Relaxed structures from a DFT study of Ti at the Σ5 (310)[001] symmetric tilt grain boundary in fcc Ir

They can include metastable forms and reference structures, such as a clean host or a free molecule. Learned potentials proposed many of the starting structures, and made any amorphous part.

A periodic cell (Ir175Ti), relaxed in r2SCAN with the first 24 atoms held:
176
Lattice="7.69 6.0794 0 -7.69 6.0794 0 0 0 27.5599" pbc="T T T"
Ir -0.961 2.527 0.591
Ir 2.884 2.526 0.591
Ir -0.961 8.606 0.591
Ir 2.884 8.606 0.591
Ir -6.729 6.672 1.089
Ir -2.884 6.672 1.089
Ir 0.961 6.672 1.089
Ir 4.806 6.672 1.089
Ir -4.806 4.866 1.811
Ir -0.961 4.866 1.811
Ir 2.884 4.866 1.811
Ir -0.961 10.945 1.811
Ir -0.961 1.826 25.749
Ir -4.806 7.905 25.749
Ir -0.961 7.905 25.749
Ir 2.884 7.905 25.749
Ir -2.884 3.633 26.471
Ir 0.961 3.632 26.471
Ir -2.884 9.712 26.471
Ir 0.961 9.712 26.471
Ir -4.806 5.566 26.968
Ir -0.961 5.566 26.968
Ir 2.884 5.566 26.968
Ir 6.729 5.566 26.968
Ir -2.882 3.012 2.316
Ir 0.96 3.012 2.316
Ir -2.883 9.094 2.313
Ir 0.962 9.093 2.313
Ir -0.962 1.214 2.921
Ir -4.805 7.298 2.913
Ir -0.961 7.297 2.913
Ir 2.883 7.298 2.913
Ir -6.728 5.442 3.539
Ir -2.885 5.443 3.54
Ir 0.959 5.443 3.54
Ir 4.803 5.442 3.539
Ir -0.964 3.629 4.187
Ir 2.881 3.629 4.184
Ir -0.963 9.71 4.187
Ir 2.882 9.708 4.184
Ir 0.962 1.815 4.756
Ir -2.882 7.894 4.755
Ir 0.958 7.894 4.755
Ir 4.804 7.895 4.756
Ir -4.806 6.061 5.356
Ir -0.962 6.061 5.357
Ir 2.881 6.06 5.356
Ir 6.728 6.06 5.368
Ir -2.887 4.243 5.976
Ir 0.961 4.243 5.976
Ir 4.805 4.242 5.977
Ir 0.958 10.322 5.977
Ir -0.963 2.401 6.601
Ir 2.889 2.403 6.598
Ir -0.963 8.476 6.607
Ir 2.876 8.482 6.598
Ir -6.722 6.686 7.177
Ir -2.884 6.682 7.179
Ir 0.958 6.682 7.178
Ir 4.795 6.686 7.177
Ir -4.811 4.835 7.802
Ir -0.963 4.838 7.803
Ir 2.885 4.836 7.803
Ir -0.963 10.926 7.785
Ir -2.891 3.021 8.412
Ir 0.962 3.021 8.412
Ir -2.879 9.099 8.429
Ir 0.951 9.099 8.43
Ir -0.964 1.185 9.021
Ir -4.814 7.267 9.009
Ir -0.964 7.274 9.038
Ir 2.886 7.268 9.009
Ir -6.741 5.443 9.587
Ir 4.814 5.444 9.588
Ir -2.882 5.459 9.593
Ir 0.955 5.459 9.593
Ir -0.964 3.602 10.221
Ir 2.887 3.637 10.234
Ir 2.876 9.717 10.234
Ir -0.963 9.708 10.292
Ir 0.964 1.775 10.861
Ir -2.854 7.869 10.902
Ir 0.924 7.869 10.902
Ir 4.796 7.855 10.861
Ir -4.806 6.08 11.436
Ir -0.965 6.062 11.448
Ir 2.875 6.08 11.436
Ir 6.724 6.056 11.468
Ir -2.885 4.209 11.945
Ir 0.953 4.209 11.944
Ir 4.789 4.224 11.969
Ir 0.97 10.303 11.971
Ir -0.965 2.416 12.684
Ir 2.893 2.418 12.692
Ir 2.867 8.497 12.692
Ti -0.97 8.381 12.948
Ir -2.92 6.52 13.184
Ir 0.99 6.52 13.184
Ir -6.722 6.57 13.188
Ir 4.793 6.568 13.188
Ir -2.884 3.574 14.363
Ir 0.96 3.574 14.363
Ir -2.936 9.685 14.374
Ir 1.01 9.682 14.374
Ir -4.798 5.521 14.9
Ir -0.964 5.511 14.859
Ir 2.868 5.521 14.901
Ir 6.727 5.496 14.859
Ir 0.959 1.234 15.588
Ir -2.885 7.324 15.569
Ir 0.955 7.323 15.57
Ir 4.801 7.313 15.588
Ir -0.964 9.164 16.033
Ir -0.964 3.084 16.091
Ir 2.867 3.083 16.107
Ir 2.895 9.162 16.107
Ir -2.882 4.881 16.695
Ir 0.952 4.881 16.696
Ir 4.806 4.88 16.703
Ir 0.956 10.959 16.701
Ir -4.804 6.732 17.319
Ir -0.964 6.735 17.312
Ir 2.876 6.731 17.319
Ir 6.726 6.724 17.319
Ir -2.882 2.461 17.968
Ir 0.958 2.461 17.969
Ir -2.88 8.543 17.958
Ir 0.955 8.544 17.958
Ir -4.809 4.273 18.536
Ir -0.963 4.272 18.533
Ir 2.882 4.273 18.536
Ir -0.964 10.354 18.536
Ir -6.73 6.103 19.143
Ir -2.884 6.104 19.135
Ir 0.956 6.104 19.135
Ir 4.803 6.104 19.143
Ir -0.962 1.836 19.756
Ir -4.804 7.917 19.758
Ir -0.962 7.918 19.751
Ir 2.88 7.917 19.757
Ir -2.887 3.676 20.385
Ir 0.961 3.676 20.385
Ir -2.886 9.756 20.382
Ir 0.96 9.755 20.382
Ir -4.806 5.471 20.955
Ir -0.962 5.47 20.954
Ir 2.882 5.471 20.955
Ir 6.728 5.472 20.957
Ir 0.962 1.233 21.582
Ir -2.884 7.31 21.581
Ir 0.959 7.31 21.58
Ir 4.802 7.312 21.582
Ir -0.961 3.044 22.2
Ir 2.885 3.045 22.203
Ir -0.961 9.124 22.199
Ir 2.884 9.125 22.203
Ir -2.884 4.874 22.804
Ir 0.961 4.874 22.804
Ir 4.805 4.874 22.804
Ir 0.961 10.953 22.804
Ir -4.807 6.685 23.373
Ir -0.963 6.685 23.371
Ir 2.881 6.685 23.372
Ir 6.727 6.684 23.369
Ir -2.884 2.416 24.02
Ir 0.96 2.416 24.021
Ir -2.884 8.496 24.02
Ir 0.961 8.495 24.02
Ir -4.805 4.266 24.645
Ir -0.961 4.266 24.646
Ir 2.885 4.266 24.645
Ir -0.96 10.346 24.645
Ir -6.728 6.06 25.244
Ir -2.883 6.06 25.245
Ir 0.962 6.061 25.244
Ir 4.807 6.06 25.244

A periodic cell (Ir175Ti), relaxed in r2SCAN with the first 24 atoms held:
176
Lattice="7.69 6.0794 0 -7.69 6.0794 0 0 0 27.5599" pbc="T T T"
Ir -0.961 2.527 0.591
Ir 2.884 2.526 0.591
Ir -0.961 8.606 0.591
Ir 2.884 8.606 0.591
Ir -6.729 6.672 1.089
Ir -2.884 6.672 1.089
Ir 0.961 6.672 1.089
Ir 4.806 6.672 1.089
Ir -4.806 4.866 1.811
Ir -0.961 4.866 1.811
Ir 2.884 4.866 1.811
Ir -0.961 10.945 1.811
Ir -0.961 1.826 25.749
Ir -4.806 7.905 25.749
Ir -0.961 7.905 25.749
Ir 2.884 7.905 25.749
Ir -2.884 3.633 26.471
Ir 0.961 3.632 26.471
Ir -2.884 9.712 26.471
Ir 0.961 9.712 26.471
Ir -4.806 5.566 26.968
Ir -0.961 5.566 26.968
Ir 2.884 5.566 26.968
Ir 6.729 5.566 26.968
Ir -2.882 3.017 2.316
Ir 0.961 3.017 2.316
Ir -2.883 9.097 2.315
Ir 0.962 9.097 2.315
Ir -0.961 1.221 2.92
Ir -4.806 7.302 2.913
Ir -0.961 7.3 2.914
Ir 2.883 7.302 2.913
Ir -6.731 5.449 3.54
Ir -2.886 5.449 3.54
Ir 0.961 5.449 3.541
Ir 4.805 5.449 3.539
Ir -0.963 3.637 4.186
Ir 2.883 3.637 4.184
Ir -0.963 9.714 4.189
Ir 2.88 9.717 4.183
Ir 0.968 1.827 4.761
Ir -2.884 7.904 4.76
Ir 0.96 7.904 4.759
Ir 4.797 7.905 4.762
Ir 6.727 6.081 5.343
Ir -4.809 6.067 5.361
Ir -0.962 6.074 5.361
Ir 2.885 6.067 5.361
Ir -2.886 4.254 5.975
Ir 0.96 4.255 5.976
Ir 4.807 4.255 5.983
Ir 0.957 10.334 5.984
Ir -0.963 2.41 6.605
Ir 2.875 2.413 6.591
Ir -0.962 8.498 6.614
Ir 2.891 8.492 6.591
Ir -6.731 6.692 7.178
Ir -2.883 6.698 7.178
Ir 0.956 6.698 7.178
Ir 4.804 6.692 7.178
Ir -0.963 4.838 7.796
Ir -4.812 4.861 7.806
Ir 2.886 4.861 7.807
Ir -0.962 10.924 7.808
Ir -2.891 3.037 8.422
Ir 0.963 3.035 8.422
Ir -2.881 9.119 8.429
Ir 0.954 9.119 8.429
Ir -0.964 1.195 9.025
Ir -4.79 7.3 9.021
Ir -0.964 7.302 9.034
Ir 2.863 7.299 9.021
Ir -6.752 5.464 9.593
Ir -2.888 5.479 9.592
Ir 0.962 5.479 9.591
Ir 4.828 5.464 9.593
Ir -0.963 3.66 10.241
Ir 2.894 3.663 10.235
Ir 2.869 9.743 10.235
Ti -0.964 9.73 10.341
Ir 0.958 1.807 10.866
Ir -2.875 7.903 10.866
Ir 0.946 7.903 10.866
Ir 4.804 7.887 10.866
Ir 6.726 6.112 11.443
Ir -4.831 6.086 11.469
Ir -0.965 6.109 11.465
Ir 2.9 6.086 11.468
Ir -2.894 4.249 11.961
Ir 0.963 4.25 11.961
Ir 4.775 4.252 11.972
Ir 0.984 10.331 11.972
Ir 2.877 2.429 12.688
Ir -0.965 2.484 12.717
Ir -0.965 8.491 12.711
Ir 2.885 8.508 12.688
Ir -6.741 6.593 13.189
Ir -2.902 6.577 13.187
Ir 0.973 6.577 13.187
Ir 4.814 6.591 13.189
Ir -2.885 3.554 14.37
Ir 0.961 3.553 14.37
Ir -2.88 9.625 14.373
Ir 0.957 9.626 14.374
Ir -4.813 5.479 14.868
Ir -0.963 5.483 14.866
Ir 2.885 5.478 14.868
Ir 6.727 5.48 14.873
Ir 0.955 1.21 15.59
Ir -2.888 7.288 15.587
Ir 0.959 7.288 15.587
Ir 4.806 7.29 15.589
Ir -0.964 3.06 16.095
Ir 2.881 3.059 16.092
Ir -0.964 9.137 16.097
Ir 2.881 9.139 16.092
Ir -2.888 4.854 16.692
Ir 0.96 4.853 16.692
Ir 4.804 4.853 16.693
Ir 0.958 10.933 16.693
Ir -4.809 6.706 17.318
Ir -0.963 6.705 17.317
Ir 2.882 6.706 17.318
Ir 6.726 6.706 17.32
Ir -2.884 2.439 17.967
Ir 0.961 2.439 17.967
Ir -2.884 8.518 17.966
Ir 0.961 8.518 17.966
Ir -4.808 4.251 18.535
Ir -0.963 4.251 18.534
Ir 2.882 4.251 18.534
Ir -0.963 10.33 18.536
Ir -6.731 6.082 19.139
Ir -2.886 6.082 19.138
Ir 0.959 6.082 19.137
Ir 4.803 6.082 19.138
Ir -0.962 1.818 19.757
Ir -4.807 7.898 19.757
Ir -0.962 7.897 19.756
Ir 2.883 7.897 19.756
Ir -2.885 3.66 20.384
Ir 0.959 3.66 20.384
Ir -2.885 9.739 20.384
Ir 0.96 9.739 20.384
Ir -4.807 5.455 20.955
Ir -0.962 5.455 20.954
Ir 2.883 5.455 20.955
Ir 6.728 5.455 20.956
Ir 0.96 1.217 21.581
Ir -2.885 7.297 21.582
Ir 0.96 7.297 21.582
Ir 4.805 7.297 21.582
Ir -0.961 3.033 22.201
Ir 2.884 3.033 22.201
Ir -0.961 9.112 22.201
Ir 2.884 9.112 22.2
Ir -2.884 4.864 22.804
Ir 0.961 4.864 22.804
Ir 4.806 4.863 22.804
Ir 0.961 10.943 22.804
Ir -4.808 6.676 23.372
Ir -0.963 6.676 23.372
Ir 2.882 6.676 23.372
Ir 6.727 6.676 23.372
Ir -2.884 2.409 24.02
Ir 0.961 2.409 24.02
Ir -2.884 8.488 24.02
Ir 0.961 8.488 24.02
Ir -4.806 4.262 24.645
Ir -0.96 4.261 24.645
Ir 2.885 4.261 24.645
Ir -0.96 10.341 24.646
Ir -6.728 6.056 25.244
Ir -2.883 6.056 25.244
Ir 0.962 6.056 25.244
Ir 4.807 6.056 25.244

A periodic cell (Ir175Ti), relaxed in r2SCAN with the first 24 atoms held:
176
Lattice="7.69 6.0794 0 -7.69 6.0794 0 0 0 27.5599" pbc="T T T"
Ir -0.961 2.527 0.591
Ir 2.884 2.526 0.591
Ir -0.961 8.606 0.591
Ir 2.884 8.606 0.591
Ir -6.729 6.672 1.089
Ir -2.884 6.672 1.089
Ir 0.961 6.672 1.089
Ir 4.806 6.672 1.089
Ir -4.806 4.866 1.811
Ir -0.961 4.866 1.811
Ir 2.884 4.866 1.811
Ir -0.961 10.945 1.811
Ir -0.961 1.826 25.749
Ir -4.806 7.905 25.749
Ir -0.961 7.905 25.749
Ir 2.884 7.905 25.749
Ir -2.884 3.633 26.471
Ir 0.961 3.632 26.471
Ir -2.884 9.712 26.471
Ir 0.961 9.712 26.471
Ir -4.806 5.566 26.968
Ir -0.961 5.566 26.968
Ir 2.884 5.566 26.968
Ir 6.729 5.566 26.968
Ir -2.883 3.021 2.315
Ir 0.962 3.02 2.315
Ir -2.885 9.098 2.313
Ir 0.964 9.098 2.313
Ir -0.962 1.227 2.914
Ir -4.807 7.305 2.912
Ir -0.961 7.306 2.913
Ir 2.884 7.305 2.912
Ir -6.731 5.454 3.539
Ir -2.885 5.454 3.54
Ir 0.959 5.453 3.54
Ir 4.805 5.454 3.539
Ir -0.963 3.641 4.187
Ir 2.88 3.641 4.187
Ir -0.963 9.72 4.191
Ir 2.882 9.721 4.187
Ir 0.961 1.83 4.756
Ir -2.886 7.909 4.755
Ir 0.96 7.909 4.755
Ir 4.804 7.909 4.755
Ir -4.804 6.081 5.356
Ir -0.962 6.078 5.361
Ir 2.879 6.08 5.355
Ir 6.728 6.08 5.356
Ir -2.884 4.264 5.981
Ir 0.958 4.264 5.981
Ir 4.798 4.267 5.98
Ir 0.965 10.346 5.98
Ir -0.962 2.423 6.606
Ir 2.886 2.421 6.607
Ir -0.963 8.515 6.58
Ir 2.878 8.5 6.607
Ir -6.729 6.706 7.173
Ir -2.879 6.708 7.185
Ir 0.952 6.708 7.185
Ir 4.8 6.706 7.172
Ir -4.812 4.866 7.792
Ir -0.963 4.866 7.814
Ir 2.886 4.866 7.793
Ir -0.964 10.945 7.805
Ir -2.885 3.051 8.419
Ir 0.956 3.051 8.419
Ir -2.882 9.126 8.42
Ir 0.954 9.126 8.42
Ir -0.964 1.203 9.015
Ir -4.805 7.302 9.027
Ir -0.964 7.284 9.047
Ir 2.878 7.303 9.027
Ir -6.727 5.48 9.589
Ir -2.869 5.489 9.605
Ir 0.943 5.489 9.604
Ir 4.8 5.481 9.589
Ir 2.867 3.687 10.229
Ir -0.965 9.74 10.249
Ir 2.895 9.766 10.228
Ir -0.965 3.675 10.253
Ir 0.959 1.829 10.86
Ir -2.86 7.885 10.871
Ir 0.931 7.884 10.872
Ir 4.801 7.908 10.86
Ir -4.801 6.109 11.463
Ir 2.869 6.11 11.463
Ir 6.724 6.113 11.46
Ti -0.965 6.118 11.612
Ir -2.906 4.27 11.973
Ir 0.973 4.27 11.973
Ir 4.793 4.262 11.967
Ir 0.965 10.341 11.967
Ir 2.894 2.445 12.681
Ir -0.966 2.472 12.671
Ir 2.866 8.524 12.683
Ir -0.966 8.578 12.7
Ir -6.728 6.6 13.185
Ir -2.934 6.625 13.192
Ir 1.004 6.625 13.192
Ir 4.798 6.6 13.185
Ir -2.891 3.535 14.369
Ir 0.966 3.535 14.369
Ir -2.897 9.612 14.371
Ir 0.971 9.611 14.371
Ir -0.963 5.472 14.817
Ir -4.814 5.452 14.878
Ir 2.887 5.452 14.876
Ir 6.726 5.467 14.859
Ir 0.958 1.194 15.591
Ir -2.881 7.271 15.602
Ir 0.951 7.271 15.602
Ir 4.802 7.274 15.591
Ir -0.964 3.047 16.09
Ir 2.879 3.038 16.1
Ir -0.965 9.122 16.089
Ir 2.883 9.117 16.1
Ir -2.881 4.838 16.688
Ir 0.952 4.839 16.688
Ir 4.806 4.837 16.694
Ir 0.955 10.916 16.693
Ir -4.808 6.69 17.32
Ir -0.964 6.69 17.323
Ir 2.881 6.69 17.32
Ir 6.726 6.694 17.317
Ir -2.882 2.425 17.967
Ir 0.959 2.424 17.966
Ir -2.885 8.506 17.971
Ir 0.96 8.506 17.971
Ir -4.808 4.238 18.535
Ir -0.963 4.238 18.533
Ir 2.881 4.239 18.535
Ir -0.964 10.318 18.533
Ir -6.732 6.07 19.139
Ir -2.888 6.069 19.138
Ir 0.96 6.069 19.138
Ir 4.803 6.069 19.139
Ir -0.962 1.806 19.757
Ir -4.808 7.886 19.758
Ir -0.962 7.885 19.758
Ir 2.884 7.886 19.758
Ir -2.886 3.649 20.384
Ir 0.96 3.649 20.384
Ir -2.887 9.729 20.383
Ir 0.961 9.729 20.383
Ir -4.807 5.445 20.956
Ir -0.962 5.445 20.954
Ir 2.883 5.445 20.956
Ir 6.728 5.445 20.955
Ir 0.959 1.209 21.582
Ir -2.886 7.288 21.582
Ir 0.96 7.288 21.582
Ir 4.805 7.289 21.582
Ir -0.961 3.025 22.201
Ir 2.883 3.025 22.202
Ir -0.961 9.104 22.199
Ir 2.884 9.105 22.202
Ir -2.884 4.857 22.804
Ir 0.961 4.857 22.804
Ir 4.806 4.857 22.804
Ir 0.96 10.936 22.804
Ir -4.808 6.671 23.373
Ir -0.963 6.671 23.372
Ir 2.882 6.671 23.373
Ir 6.727 6.67 23.372
Ir -2.884 2.404 24.02
Ir 0.961 2.404 24.02
Ir -2.884 8.484 24.019
Ir 0.961 8.483 24.019
Ir -4.806 4.258 24.645
Ir -0.96 4.259 24.645
Ir 2.885 4.258 24.645
Ir -0.96 10.338 24.645
Ir -6.727 6.053 25.244
Ir -2.883 6.053 25.244
Ir 0.962 6.053 25.244
Ir 4.807 6.053 25.244

A periodic cell (Ir175Ti), relaxed in r2SCAN with the first 24 atoms held:
176
Lattice="7.69 6.0794 0 -7.69 6.0794 0 0 0 27.5599" pbc="T T T"
Ir -0.961 2.527 0.591
Ir 2.884 2.526 0.591
Ir -0.961 8.606 0.591
Ir 2.884 8.606 0.591
Ir -6.729 6.672 1.089
Ir -2.884 6.672 1.089
Ir 0.961 6.672 1.089
Ir 4.806 6.672 1.089
Ir -4.806 4.866 1.811
Ir -0.961 4.866 1.811
Ir 2.884 4.866 1.811
Ir -0.961 10.945 1.811
Ir -0.961 1.826 25.749
Ir -4.806 7.905 25.749
Ir -0.961 7.905 25.749
Ir 2.884 7.905 25.749
Ir -2.884 3.633 26.471
Ir 0.961 3.632 26.471
Ir -2.884 9.712 26.471
Ir 0.961 9.712 26.471
Ir -4.806 5.566 26.968
Ir -0.961 5.566 26.968
Ir 2.884 5.566 26.968
Ir 6.729 5.566 26.968
Ir -2.883 3.017 2.316
Ir 0.962 3.016 2.312
Ir -2.883 9.096 2.316
Ir 0.962 9.095 2.313
Ir -0.962 1.221 2.912
Ir -4.806 7.301 2.914
Ir -0.961 7.301 2.914
Ir 2.884 7.301 2.912
Ir -6.73 5.446 3.54
Ir -2.885 5.445 3.541
Ir 0.959 5.446 3.54
Ir 4.804 5.449 3.546
Ir -0.964 3.634 4.186
Ir 2.882 3.633 4.185
Ir -0.964 9.714 4.186
Ir 2.882 9.713 4.186
Ir 0.962 1.822 4.753
Ir -2.885 7.899 4.759
Ir 0.958 7.901 4.752
Ir 4.805 7.902 4.755
Ir -4.808 6.069 5.362
Ir -0.961 6.069 5.361
Ir 2.878 6.069 5.359
Ir 6.731 6.069 5.359
Ir 0.962 4.246 5.979
Ir -2.885 4.254 5.981
Ir 4.804 4.262 5.966
Ir 0.957 10.325 5.979
Ir -0.963 2.411 6.603
Ir 2.883 2.409 6.606
Ir -0.963 8.488 6.607
Ir 2.882 8.491 6.602
Ir -6.745 6.688 7.159
Ir -2.886 6.695 7.183
Ir 0.974 6.688 7.159
Ir 4.804 6.693 7.178
Ir 2.881 4.847 7.805
Ir -4.806 4.851 7.804
Ir -0.965 4.852 7.804
Ir -0.962 10.926 7.805
Ir -2.886 3.017 8.414
Ir 0.96 3.04 8.421
Ir -2.886 9.103 8.421
Ir 0.957 9.119 8.422
Ir -0.958 1.197 9.025
Ir -4.801 7.285 9.035
Ir -0.972 7.284 9.037
Ir 2.874 7.277 9.025
Ir -6.716 5.48 9.586
Ir -2.886 5.488 9.604
Ir 0.945 5.479 9.585
Ir 4.804 5.458 9.592
Ir 2.903 3.64 10.248
Ir -0.958 3.656 10.238
Ir -0.985 9.719 10.248
Ir 2.875 9.735 10.238
Ir 0.97 1.8 10.866
Ti -2.887 7.884 10.885
Ir 0.946 7.88 10.865
Ir 4.803 7.885 10.866
Ir -4.795 6.101 11.462
Ir -0.981 6.101 11.462
Ir 2.88 6.091 11.461
Ir 6.725 6.09 11.46
Ir -2.888 4.248 11.958
Ir 0.98 4.235 11.972
Ir 4.802 4.251 11.959
Ir 0.934 10.313 11.973
Ir -0.959 2.441 12.686
Ir 2.892 2.416 12.677
Ir -0.976 8.496 12.679
Ir 2.875 8.521 12.686
Ir -6.736 6.573 13.187
Ir -2.887 6.562 13.193
Ir 0.963 6.572 13.187
Ir 4.803 6.595 13.195
Ir -2.884 3.561 14.366
Ir 0.946 3.568 14.375
Ir -2.885 9.633 14.363
Ir 0.974 9.647 14.375
Ir -4.813 5.49 14.874
Ir -0.959 5.491 14.874
Ir 2.883 5.489 14.869
Ir 6.724 5.489 14.869
Ir 0.957 1.221 15.585
Ir -2.887 7.296 15.591
Ir 0.959 7.301 15.586
Ir 4.803 7.301 15.591
Ir -0.969 3.07 16.099
Ir 2.877 3.066 16.088
Ir -0.961 9.146 16.087
Ir 2.886 9.149 16.098
Ir -2.887 4.863 16.694
Ir 0.962 4.864 16.7
Ir 4.803 4.859 16.689
Ir 0.954 10.944 16.7
Ir -4.809 6.715 17.317
Ir -0.963 6.715 17.318
Ir 2.882 6.715 17.318
Ir 6.726 6.715 17.319
Ir -2.884 2.448 17.968
Ir 0.961 2.446 17.966
Ir -2.884 8.53 17.967
Ir 0.961 8.525 17.966
Ir -4.808 4.259 18.537
Ir -0.963 4.259 18.537
Ir 2.881 4.258 18.534
Ir -0.963 10.337 18.534
Ir -6.731 6.09 19.139
Ir -2.886 6.09 19.138
Ir 0.959 6.09 19.139
Ir 4.804 6.089 19.137
Ir -0.962 1.824 19.757
Ir -4.807 7.904 19.756
Ir -0.962 7.904 19.756
Ir 2.883 7.904 19.757
Ir -2.885 3.666 20.385
Ir 0.959 3.666 20.384
Ir -2.885 9.745 20.383
Ir 0.96 9.745 20.384
Ir -4.807 5.461 20.956
Ir -0.962 5.461 20.956
Ir 2.884 5.46 20.955
Ir 6.727 5.46 20.955
Ir 0.96 1.222 21.582
Ir -2.885 7.302 21.582
Ir 0.959 7.302 21.582
Ir 4.805 7.302 21.582
Ir -0.961 3.037 22.201
Ir 2.884 3.037 22.201
Ir -0.96 9.116 22.201
Ir 2.884 9.116 22.201
Ir -2.884 4.867 22.804
Ir 0.961 4.867 22.804
Ir 4.806 4.866 22.803
Ir 0.961 10.947 22.805
Ir -4.808 6.68 23.372
Ir -0.963 6.679 23.372
Ir 2.882 6.679 23.371
Ir 6.727 6.679 23.372
Ir -2.884 2.411 24.02
Ir 0.961 2.411 24.02
Ir -2.884 8.491 24.02
Ir 0.961 8.49 24.02
Ir -4.805 4.263 24.645
Ir -0.961 4.263 24.645
Ir 2.885 4.263 24.645
Ir -0.961 10.343 24.645
Ir -6.728 6.058 25.245
Ir -2.883 6.057 25.244
Ir 0.962 6.058 25.244
Ir 4.807 6.057 25.245

A periodic cell (Ir175Ti), relaxed in r2SCAN with the first 24 atoms held:
176
Lattice="7.69 6.0794 0 -7.69 6.0794 0 0 0 27.5599" pbc="T T T"
Ir -0.961 2.527 0.591
Ir 2.884 2.526 0.591
Ir -0.961 8.606 0.591
Ir 2.884 8.606 0.591
Ir -6.729 6.672 1.089
Ir -2.884 6.672 1.089
Ir 0.961 6.672 1.089
Ir 4.806 6.672 1.089
Ir -4.806 4.866 1.811
Ir -0.961 4.866 1.811
Ir 2.884 4.866 1.811
Ir -0.961 10.945 1.811
Ir -0.961 1.826 25.749
Ir -4.806 7.905 25.749
Ir -0.961 7.905 25.749
Ir 2.884 7.905 25.749
Ir -2.884 3.633 26.471
Ir 0.961 3.632 26.471
Ir -2.884 9.712 26.471
Ir 0.961 9.712 26.471
Ir -4.806 5.566 26.968
Ir -0.961 5.566 26.968
Ir 2.884 5.566 26.968
Ir 6.729 5.566 26.968
Ir -2.883 3.014 2.32
Ir 0.962 3.02 2.316
Ir -2.883 9.098 2.315
Ir 0.962 9.099 2.316
Ir -0.957 1.223 2.912
Ir -4.807 7.304 2.914
Ir -0.96 7.304 2.914
Ir 2.88 7.303 2.913
Ir -6.731 5.452 3.54
Ir -2.886 5.454 3.539
Ir 0.96 5.452 3.54
Ir 4.805 5.454 3.542
Ir -0.966 3.64 4.186
Ir 2.882 3.641 4.189
Ir -0.963 9.721 4.189
Ir 2.884 9.72 4.186
Ir 0.961 1.828 4.756
Ir -2.884 7.908 4.758
Ir 0.959 7.907 4.756
Ir 4.804 7.909 4.773
Ir -4.808 6.078 5.358
Ir -0.962 6.078 5.357
Ir 2.885 6.076 5.36
Ir 6.725 6.077 5.36
Ir -2.885 4.266 5.975
Ir 0.961 4.264 5.977
Ir 4.805 4.257 5.983
Ir 0.958 10.344 5.976
Ir -0.958 2.424 6.609
Ir 2.882 2.423 6.609
Ir -0.961 8.502 6.609
Ir 2.876 8.504 6.609
Ir -6.734 6.699 7.179
Ir -2.886 6.711 7.178
Ir 0.962 6.7 7.179
Ir 4.804 6.708 7.17
Ir -4.81 4.87 7.801
Ir -0.961 4.87 7.801
Ir 2.884 4.861 7.813
Ir -0.965 10.939 7.814
Ir 0.938 3.044 8.397
Ir -2.887 3.056 8.425
Ir -2.886 9.133 8.44
Ir 0.979 9.124 8.398
Ir -0.964 1.214 9.026
Ir -4.806 7.302 9.026
Ir -0.967 7.302 9.026
Ir 2.881 7.294 9.027
Ir -6.738 5.49 9.599
Ir -2.886 5.478 9.589
Ir 0.967 5.489 9.599
Ir 4.804 5.469 9.604
Ir -0.955 3.67 10.24
Ir 2.873 9.751 10.24
Ir 2.901 3.676 10.281
Ir -0.983 9.755 10.28
Ir 0.987 1.841 10.862
Ir -2.887 7.91 10.868
Ir 0.929 7.92 10.862
Ir 4.802 7.897 10.867
Ir -4.819 6.107 11.464
Ir -0.958 6.107 11.466
Ir 2.889 6.125 11.458
Ir 6.715 6.124 11.458
Ir -2.888 4.258 11.965
Ir 0.976 4.262 11.971
Ir 0.936 10.342 11.972
Ti 4.803 4.296 12.054
Ir 2.888 2.43 12.696
Ir -0.951 2.466 12.681
Ir -0.972 8.509 12.696
Ir 2.867 8.546 12.681
Ir -6.747 6.595 13.191
Ir -2.888 6.595 13.184
Ir 0.972 6.595 13.191
Ir 4.803 6.634 13.18
Ir -2.885 3.546 14.369
Ir 0.954 3.538 14.371
Ir -2.886 9.609 14.384
Ir 0.967 9.618 14.371
Ir 2.892 5.46 14.837
Ir 6.715 5.461 14.837
Ir -4.81 5.469 14.865
Ir -0.964 5.469 14.864
Ir 0.954 1.2 15.591
Ir -2.887 7.267 15.593
Ir 0.961 7.279 15.591
Ir 4.802 7.279 15.596
Ir -0.965 3.049 16.095
Ir 2.873 3.042 16.092
Ir -0.957 9.122 16.092
Ir 2.882 9.128 16.095
Ir -2.887 4.839 16.698
Ir 0.964 4.846 16.687
Ir 4.803 4.847 16.687
Ir 0.952 10.926 16.688
Ir -4.81 6.696 17.318
Ir -0.963 6.696 17.318
Ir 2.882 6.694 17.316
Ir 6.726 6.695 17.316
Ir -2.884 2.432 17.969
Ir 0.958 2.429 17.968
Ir -2.884 8.51 17.962
Ir 0.963 8.508 17.967
Ir -4.81 4.244 18.535
Ir -0.962 4.243 18.534
Ir 2.881 4.242 18.531
Ir -0.963 10.321 18.531
Ir -6.732 6.073 19.137
Ir -2.887 6.076 19.137
Ir 0.959 6.073 19.137
Ir 4.803 6.074 19.139
Ir -0.962 1.809 19.756
Ir -4.807 7.891 19.756
Ir -0.962 7.891 19.755
Ir 2.883 7.889 19.756
Ir -2.886 3.655 20.383
Ir 0.959 3.654 20.384
Ir -2.885 9.732 20.381
Ir 0.96 9.733 20.384
Ir -4.807 5.45 20.955
Ir -0.962 5.45 20.955
Ir 2.884 5.448 20.955
Ir 6.727 5.448 20.954
Ir 0.96 1.212 21.581
Ir -2.886 7.292 21.581
Ir 0.959 7.292 21.581
Ir 4.805 7.291 21.58
Ir -0.961 3.027 22.199
Ir 2.884 3.028 22.2
Ir -0.961 9.108 22.2
Ir 2.884 9.107 22.199
Ir -2.884 4.86 22.803
Ir 0.961 4.86 22.803
Ir 4.806 4.859 22.803
Ir 0.961 10.939 22.803
Ir -4.808 6.673 23.372
Ir -0.963 6.673 23.372
Ir 2.881 6.673 23.372
Ir 6.727 6.673 23.372
Ir -2.884 2.406 24.018
Ir 0.961 2.406 24.019
Ir -2.884 8.486 24.02
Ir 0.961 8.485 24.019
Ir -4.805 4.26 24.645
Ir -0.961 4.259 24.645
Ir 2.885 4.26 24.645
Ir -0.96 10.339 24.645
Ir -6.728 6.054 25.244
Ir -2.883 6.054 25.245
Ir 0.962 6.055 25.244
Ir 4.807 6.055 25.244
